Relaxed structures: amorphous Si65La30B5 oxynitride with 15% N

A learned potential made each cell by melting and quenching, and DFT then relaxed it at 0 K.

A cell of the glass, with its volume free (B2La12N10O54Si24), relaxed in r2SCAN+rVV10:
102
Lattice="11.202 0 0 0 11.202 0 0 0 11.202" pbc="T T T"
O 10.662 3.955 0.088
O 5.269 5.557 0.185
O 7.168 7.474 0.195
Si 1.547 7.845 0.156
B 6.71 1.928 0.306
Si 11.064 10.19 0.534
O 3.36 0.97 0.592
N 5.864 3.004 0.642
O 1.932 3.855 0.642
O 0.004 7.173 0.651
Si 5.971 6.798 0.992
O 0.077 0.438 1.059
O 7.75 1.474 1.131
La 7.573 9.806 1.079
O 5.658 10.829 1.064
O 4.86 7.948 1.299
O 8.937 5.175 1.432
Si 4.263 0.156 1.644
O 2.282 7.887 1.602
La 3.74 3.385 1.896
O 10.662 9.382 1.974
Si 10.528 7.774 2.051
La 0.045 4.18 2.346
Si 3.641 8.399 2.313
O 8.932 7.547 2.379
O 3.558 10.048 2.366
Si 8.209 6.039 2.531
O 6.586 6.291 2.454
Si 8.355 1.772 2.641
O 9.854 2.352 2.722
O 4.53 1.231 2.881
O 1.536 2.486 3.113
O 2.432 5.091 3.104
O 8.438 0.238 3.24
O 0.103 7.15 3.298
La 11.083 0.323 3.583
O 7.425 2.781 3.558
O 3.866 7.89 3.802
O 8.52 5.294 3.94
O 1.374 9.392 4.257
O 4.572 3.223 4.408
Si 4.382 1.608 4.518
Si 7.694 4.006 4.627
Si 0.806 7.941 4.589
Si 1.742 2.378 4.733
Si 2.548 5.304 4.686
O 6.048 9.318 4.716
O 6.281 4.747 4.976
N 2.855 1.171 5.05
La 3.615 9.975 5.204
O 5.445 0.759 5.327
O 0.289 1.986 5.338
O 4.08 5.402 5.255
N 1.673 6.626 5.31
O 1.981 3.9 5.411
B 4.979 4.24 5.388
La 5.677 7.238 5.385
La 7.442 10.896 5.467
N 10.11 10.711 5.815
N 10.88 7.963 5.932
N 8.509 3.548 6.003
O 10.797 5.175 6.266
Si 0.45 6.559 6.498
O 8.307 8.672 6.534
Si 9.918 9.203 6.581
O 5.023 3.801 6.793
Si 9.274 4.809 6.784
O 8.368 6.144 6.772
O 4.113 8.574 6.933
Si 10.576 0.143 7.411
La 0.51 2.928 7.542
Si 7.995 7.453 7.67
O 0.951 0.462 7.755
O 6.89 0.506 7.79
O 6.387 7.342 7.77
O 9.774 1.495 7.851
O 0.95 6.7 8.002
O 2.936 2.714 8.122
Si 4.005 3.915 8.064
La 7.713 2.648 8.189
O 3.297 5.42 8.178
N 10.06 9.888 8.188
O 9.575 4.305 8.313
Si 2.023 6.036 9.03
N 8.929 7.661 9.024
La 4.742 8.315 9.015
O 4.844 10.722 9.259
Si 6.442 11.157 9.265
O 4.922 3.788 9.397
Si 9 9.329 9.404
La 2.628 0.75 9.524
O 1.139 4.73 9.474
N 7.422 9.901 9.787
O 0.92 2.215 9.882
O 7.324 4.41 9.949
O 6.697 1.35 10.197
N 2.464 7.165 10.161
La 9.24 5.664 10.357
Si 0.89 3.605 10.658
Si 5.886 4.179 10.658
O 9.728 9.728 10.886
O 1.14 9.43 11.026

A cell of the glass, with its volume free (B2La11N9O54Si24), relaxed in r2SCAN+rVV10:
100
Lattice="11.025 0 0 0 11.025 0 0 0 11.025" pbc="T T T"
O 10.989 5.976 0.023
O 8.128 5.751 0.246
O 4.583 2.568 0.315
Si 2.603 10.914 0.298
O 9.929 8.664 0.379
O 8.606 10.875 0.378
O 1.44 9.87 0.455
La 5.75 9.105 0.878
O 2.329 1.364 1.034
O 1.982 7.356 0.988
O 4.075 10.843 1.153
La 10.512 0.476 1.386
Si 3.992 1.541 1.367
La 9.445 4.42 1.407
Si 2.54 5.912 1.388
Si 5.631 5.939 1.65
O 6.336 7.328 2.157
O 1.408 4.998 2.261
N 3.983 5.937 2.332
La 10.922 7.792 2.389
O 6.472 4.834 2.572
O 6.49 10.417 2.597
O 4.588 1.727 2.831
O 9.473 6.116 3.007
O 10.283 2.257 3.115
O 8.729 8.885 3.13
O 0.425 9.998 3.113
O 4.294 8.622 3.262
B 1.505 4.447 3.506
Si 3.695 7.17 3.596
Si 7.746 10.092 3.59
O 8.587 0.475 3.731
O 2.437 3.477 3.797
La 4.991 3.722 3.924
N 2.053 7.262 3.872
O 1.958 0.911 3.955
La 7.704 6.921 4.089
La 4.678 10.628 4.323
Si 9.662 1.522 4.43
Si 0.985 10.715 4.414
O 0.733 4.984 4.53
Si 2.338 2.191 4.932
O 4.515 6.354 4.873
N 6.918 9.593 5.011
Si 1.368 6.445 5.085
O 10.739 0.407 5.177
N 3.893 1.84 5.404
O 1.905 9.828 5.434
N 9.114 2.437 5.737
O 0.009 7.137 5.691
O 6.321 2.261 6.049
O 1.231 2.587 6.001
O 2.331 5.945 6.306
O 8.248 6.172 6.293
O 9.299 9.123 6.265
Si 3.994 5.754 6.358
Si 7.725 9.7 6.456
Si 7.8 1.902 6.629
N 4.566 4.232 6.61
Si 4.743 2.529 6.683
O 3.983 9.368 6.732
La 10.901 4.217 6.825
Si 10.422 8.121 6.834
O 8.003 0.253 6.858
Si 2.275 9.625 7.068
O 0.615 9.074 7.394
O 4.463 6.787 7.525
O 2.125 0.165 7.625
La 10.389 0.399 7.715
O 7.092 8.934 7.686
Si 8.439 6.255 7.879
O 9.894 7.153 8.038
Si 4.252 8.314 8.017
N 4.521 1.832 8.178
O 7.94 2.329 8.192
O 10.761 2.588 8.419
O 8.962 4.755 8.424
O 2.676 8.579 8.459
Si 3.124 1.077 8.629
O 1.125 5.117 8.767
N 7.21 6.819 8.892
B 6.81 8.288 8.932
O 9.735 9.75 9.124
O 2.208 2.331 9.226
O 5.321 8.562 9.197
Si 8.206 3.506 9.27
O 6.754 4.251 9.533
La 4.327 3.982 9.592
Si 0.64 2.305 9.724
O 3.254 0.004 9.846
La 0.674 8.113 9.968
O 0.23 0.838 10.174
Si 6.905 5.803 10.249
O 7.426 8.928 10.151
Si 0.974 4.95 10.338
Si 8.896 9.578 10.503
O 8.868 3.024 10.62
O 0.501 3.455 10.863
O 2.532 5.054 10.988
N 5.411 5.949 11.009

A cell of the glass, with its volume free (BLa11N10O53Si25), relaxed in r2SCAN+rVV10:
100
Lattice="11.0251 0 0 0 11.0251 0 0 0 11.0251" pbc="T T T"
O 1.355 10.362 0.022
La 3.321 8.348 0.312
Si 2.258 0.697 0.367
N 7.389 3.702 0.395
O 5.51 8.364 0.401
O 3.801 0.092 0.517
Si 6.683 9.44 0.591
O 10.253 3.14 0.714
N 10.498 5.753 0.712
Si 5.205 0.948 0.898
O 3.847 6.036 0.869
N 1.883 4.277 1.017
Si 0.163 7.178 1.115
La 6.533 6.066 1.162
Si 0.193 4.316 1.311
O 7.762 8.381 1.286
N 10.426 8.722 1.419
N 6.198 10.718 1.628
O 5.181 2.185 1.912
O 1.921 0.934 1.987
O 1.391 7.118 2.215
Si 8.975 8.662 2.351
O 2.424 9.456 2.542
La 7.283 2.413 2.948
O 9.622 1.936 2.987
O 0.022 4.198 2.972
O 7.475 4.758 3.02
La 2.87 5.107 3.077
O 8.684 10.008 3.108
Si 2.689 10.999 3.114
O 4.233 0.172 3.343
O 9.064 7.336 3.288
Si 5.694 10.464 3.29
N 5.271 6.116 3.438
Si 1.763 8.208 3.483
O 5.32 8.878 3.559
La 10.636 10.971 3.656
Si 10.258 3.099 3.935
Si 6.574 5.353 4.216
N 2.97 7.335 4.211
Si 4.629 7.503 4.184
O 0.515 8.777 4.249
O 6.535 0.377 4.304
O 1.941 0.157 4.505
O 0.555 2.383 4.689
O 3.355 3.087 4.696
Si 9.116 6.943 4.876
O 9.049 3.384 4.962
O 5.987 3.951 4.964
O 10.358 5.928 5.081
N 7.522 6.355 5.288
O 1.56 4.605 5.432
Si 1.86 2.971 5.494
Si 4.652 3.39 5.759
O 5.067 7.269 5.78
O 6.882 9.078 5.759
O 9.367 8.152 5.903
O 10.174 10.78 5.909
Si 0.301 5.328 6.227
Si 6.642 7.575 6.169
O 5.094 2.019 6.464
La 1.601 10.732 6.747
La 6.267 10.976 6.684
Si 9.881 9.422 6.76
O 2.078 2.179 6.866
O 4.082 4.426 6.854
O 3.284 9.076 6.87
O 10.627 4.23 7.168
O 0.972 6.391 7.246
La 8.265 3.489 7.334
La 3.281 6.641 7.474
O 0.195 9.177 7.609
O 6.585 7.421 7.782
O 8.614 9.711 7.797
O 8.55 5.7 8.121
B 3.737 9.532 8.096
O 4.059 10.877 8.167
O 7.559 1.155 8.277
La 3.841 2.393 8.595
O 6.201 3.533 8.782
Si 7.508 6.65 8.883
O 3.696 8.604 9.111
La 10.755 5.517 9.207
O 9.371 3.557 9.401
Si 8.613 9.352 9.371
O 2.59 5.346 9.538
O 8.565 7.744 9.591
Si 7.325 0.824 9.849
O 6.525 6.068 9.969
O 10.007 9.918 9.998
N 7.302 10.125 10.147
O 2.209 1.753 10.23
N 5.843 1.525 10.422
Si 6.081 3.321 10.382
O 8.567 1.409 10.748
O 4.484 3.84 10.72
O 0.814 7.875 10.682
Si 8.88 3.033 10.852
Si 3.122 4.834 10.997
Si 0.079 9.361 10.994

A cell of the glass, with its volume free (B2La11N9O54Si24), relaxed in r2SCAN+rVV10:
100
Lattice="11.1709 0 0 0 11.1709 0 0 0 11.1709" pbc="T T T"
O 5.059 5.791 0.035
O 6.035 8.747 0.04
O 9.42 3.644 0.105
O 0.695 7.949 0.063
La 0.341 10.236 0.416
O 9.151 9.116 0.497
Si 4.837 1.067 0.788
O 3.201 4.049 0.809
O 2.866 6.577 1.058
Si 3.982 5.389 1.195
O 0.052 2.223 1.318
Si 1.625 7.575 1.303
N 4.558 10.617 1.326
O 2.412 9.011 1.395
Si 5.784 9.411 1.507
O 1.956 0.219 1.872
Si 8.503 9.23 1.987
O 4.827 1.953 2.12
N 7.139 10.184 2.14
Si 3.094 10.283 2.186
O 5.064 8.227 2.426
La 2.16 2.684 2.463
O 4.675 5.293 2.638
O 8.076 7.751 2.609
O 0.586 4.652 2.663
O 0.86 7.304 2.695
O 9.824 9.831 2.82
La 9.7 3.334 3.131
O 9.723 5.999 3.304
O 8.973 1.103 3.444
Si 0.212 6.003 3.402
La 6.494 0.859 3.63
N 3.427 9.773 3.793
Si 8.455 6.849 3.883
O 0.313 2.329 4.032
O 7.311 3.181 4.048
Si 4.495 8.375 3.976
Si 9.604 10.927 4.026
Si 4.089 5.327 4.179
O 2.926 4.207 4.339
O 2.369 0.982 4.423
O 7.381 5.788 4.506
N 3.892 6.922 4.702
O 11.032 11.042 4.771
Si 0.815 1.152 4.996
O 0.453 6.194 5.019
O 5.687 8.904 4.951
O 8.421 10.367 5.048
O 4.762 0.749 5.108
Si 6.841 4.324 5.053
Si 3.43 10.937 5.056
O 5.231 4.601 5.195
O 8.812 7.759 5.163
O 10.061 4.425 5.514
B 10.731 5.534 5.92
Si 8.62 9.098 6.068
La 3.33 2.535 6.254
O 0.998 1.755 6.463
N 2.77 10.705 6.523
O 7.193 3.923 6.604
La 5.639 7.487 6.688
O 10.091 9.382 6.681
La 2.193 6.496 7.017
N 10.853 5.913 7.29
O 7.584 8.85 7.273
O 2.119 4.154 7.397
La 10.885 3.272 7.561
N 3.754 8.333 7.731
O 1.163 8.76 7.842
Si 2.665 9.662 7.78
O 9.609 1.319 7.877
Si 10.779 9.024 8.062
Si 6.906 3.532 8.169
O 3.464 1.819 8.437
O 6.665 1.931 8.364
B 10.348 6.363 8.492
O 10.047 7.718 8.749
O 8.411 3.807 8.838
N 5.679 4.36 8.935
Si 9.446 0.434 9.143
O 6.058 7.066 9.141
O 2.85 6.143 9.223
O 10.317 10.172 9.167
O 5.181 11.085 9.192
Si 3.611 0.522 9.402
N 2.589 10.363 9.384
Si 6.479 0.82 9.523
O 7.884 11.101 9.476
La 2.958 3.898 9.61
O 10.105 5.569 9.614
La 7.839 8.551 9.817
O 0.517 3.062 9.9
Si 6.073 5.631 9.925
Si 8.876 4.673 10.136
La 3.82 8.065 10.084
O 10.017 1.085 10.544
O 7.624 5.603 10.594
O 3.634 1.365 10.87
Si 10.68 2.548 11.037
O 6.238 1.307 11.069

A cell of the glass, with its volume free (B2La11N9O52Si23), relaxed in r2SCAN+rVV10:
97
Lattice="11.1802 0 0 0 11.1802 0 0 0 11.1802" pbc="T T T"
La 5.594 9.775 0.334
O 2.669 1.08 0.408
O 2.339 6.941 0.356
N 3.213 9.566 0.548
B 8.041 6.694 0.652
O 1.876 3.987 0.784
O 0.617 10.469 0.786
Si 3.993 1.87 1.009
Si 2.169 10.771 1.058
Si 10.097 3.239 1.228
O 5.305 7.465 1.237
O 11.015 1.866 1.269
La 0.362 5.862 1.368
O 8.806 6.228 1.492
O 4.997 0.679 1.558
La 3.846 5.134 1.588
O 8.592 2.771 1.669
O 10.948 8.102 1.936
La 9.564 0.138 1.954
O 3.707 2.771 2.299
O 10.693 4.033 2.534
O 6.973 10.662 2.469
O 2.276 0.089 2.65
Si 5.992 0.711 2.884
La 1.431 2.723 3.006
O 6.668 2.149 3.055
Si 8.141 2.824 3.275
O 9.086 9.364 3.289
O 1.947 5.149 3.365
O 5.147 5.525 3.389
Si 10.557 8.677 3.38
O 0.252 10.025 3.746
B 7.934 5.576 3.949
O 9.156 1.711 3.955
N 8.087 4.273 4.107
O 7.785 6.826 4.102
Si 1.64 10.829 4.1
O 5.25 0.38 4.292
La 7.168 9.072 4.561
O 2.054 7.413 4.74
O 10.682 7.694 4.663
O 4.649 7.844 4.738
O 1.091 0.995 4.794
Si 2.039 5.785 4.837
Si 4.893 6.145 4.799
O 2.744 9.89 4.81
Si 3.202 8.437 5.38
O 3.51 5.518 5.517
O 7.433 0.107 5.604
Si 5.978 0.911 5.714
O 0.974 5.052 5.833
O 6.143 2.473 5.908
La 9.623 0.741 6.041
O 5.88 5.846 6.015
Si 10.411 8.016 6.25
N 9.071 9.041 6.303
La 7.385 4.253 6.745
O 5.101 0.117 6.857
O 10.327 6.529 6.934
N 3.31 8.353 7.039
O 0.475 8.742 7.14
Si 0.426 5.537 7.317
O 8.524 2.222 7.478
Si 1.872 8.156 7.823
Si 8.424 9.373 7.815
O 6.812 9.517 7.759
O 1.648 6.512 7.884
La 4.337 6.107 7.964
Si 5.769 10.735 8.228
O 6.626 6.61 8.271
O 9.199 10.734 8.346
N 0.044 4.426 8.479
O 6.753 0.68 8.828
Si 7.551 2.088 8.842
N 6.536 3.393 8.949
O 3.813 3.991 8.862
O 8.805 8.185 8.9
O 8.761 5.467 9.117
Si 7.886 6.825 9.184
O 1.96 8.574 9.445
O 11.138 0.836 9.494
O 4.879 10.29 9.454
Si 9.612 0.448 9.723
Si 10.266 5.1 9.708
Si 5.135 3.757 9.819
O 8.664 1.737 10.009
La 1.24 2.816 10.091
O 4.462 7.714 10.065
O 10.748 6.578 10.311
La 10.915 8.83 10.606
N 5.243 5.207 10.719
N 7.293 7.197 10.792
Si 2.987 8.201 10.774
O 9.248 10.547 10.919
O 4.698 2.625 10.97
N 10.364 4.062 11.008
Si 5.57 6.774 10.988
